Relaxed crystal structures

ZrTiSe4 (P2/m), relaxed in rev-vdW-DF2:
{"group": "P2/m", "cell": {"a": 6.326, "b": 3.648, "c": 6.055, "beta": 90.06}, "sites": [["Zr", "1a", 0, 0, 0], ["Ti", "1e", 0.5, 0.5, 0], ["Se", "2m", 0.3454, 0, 0.2547], ["Se", "2n", 0.1786, 0.5, 0.7363]]}

TiMoSe (P4/nmm), relaxed in rev-vdW-DF2:
{"group": "P4/nmm", "origin": 2, "cell": {"a": 3.29, "c": 9.679}, "sites": [["Mo", "2c", 0.25, 0.25, 0.0725], ["Ti", "2c", 0.25, 0.25, 0.7626], ["Se", "2c", 0.25, 0.25, 0.354]]}

Ti2Mo3S (P4/nmm), relaxed in rev-vdW-DF2:
{"group": "P4/nmm", "origin": 2, "cell": {"a": 3.175, "c": 18.691}, "sites": [["Mo", "2c", 0.25, 0.25, 0.0393], ["Ti", "2c", 0.25, 0.25, 0.8739], ["Mo", "2c", 0.25, 0.25, 0.2139], ["Mo", "2c", 0.25, 0.25, 0.7084], ["Ti", "2c", 0.25, 0.25, 0.381], ["S", "2c", 0.25, 0.25, 0.5686]]}

TiMoTe (P4/nmm), relaxed in rev-vdW-DF2:
{"group": "P4/nmm", "origin": 2, "cell": {"a": 3.383, "c": 10.414}, "sites": [["Mo", "2c", 0.25, 0.25, 0.0687], ["Ti", "2c", 0.25, 0.25, 0.7897], ["Te", "2c", 0.25, 0.25, 0.3504]]}

Ti2Mo5Bi2 (I4/mmm), relaxed in rev-vdW-DF2:
{"group": "I4/mmm", "cell": {"a": 3.217, "c": 32.828}, "sites": [["Mo", "2a", 0, 0, 0], ["Mo", "4e", 0, 0, 0.4527], ["Mo", "4e", 0, 0, 0.0939], ["Ti", "4e", 0, 0, 0.3619], ["Bi", "4e", 0, 0, 0.1995]]}

TiTa4Mo3Te (P4/nmm), relaxed in rev-vdW-DF2:
{"group": "P4/nmm", "origin": 2, "cell": {"a": 3.277, "c": 29.851}, "sites": [["Ta", "2c", 0.25, 0.25, 0.0288], ["Mo", "2c", 0.25, 0.25, 0.9199], ["Ta", "2c", 0.25, 0.25, 0.1337], ["Mo", "2c", 0.25, 0.25, 0.8136], ["Ta", "2c", 0.25, 0.25, 0.2391], ["Mo", "2c", 0.25, 0.25, 0.7067], ["Ta", "2c", 0.25, 0.25, 0.3441], ["Ti", "2c", 0.25, 0.25, 0.6022], ["Te", "2c", 0.25, 0.25, 0.4474]]}

TiNb4Mo3Te (P4/nmm), relaxed in rev-vdW-DF2:
{"group": "P4/nmm", "origin": 2, "cell": {"a": 3.277, "c": 29.902}, "sites": [["Nb", "2c", 0.25, 0.25, 0.0284], ["Mo", "2c", 0.25, 0.25, 0.9198], ["Nb", "2c", 0.25, 0.25, 0.1337], ["Mo", "2c", 0.25, 0.25, 0.8136], ["Nb", "2c", 0.25, 0.25, 0.2391], ["Mo", "2c", 0.25, 0.25, 0.7068], ["Nb", "2c", 0.25, 0.25, 0.3443], ["Ti", "2c", 0.25, 0.25, 0.6029], ["Te", "2c", 0.25, 0.25, 0.4473]]}
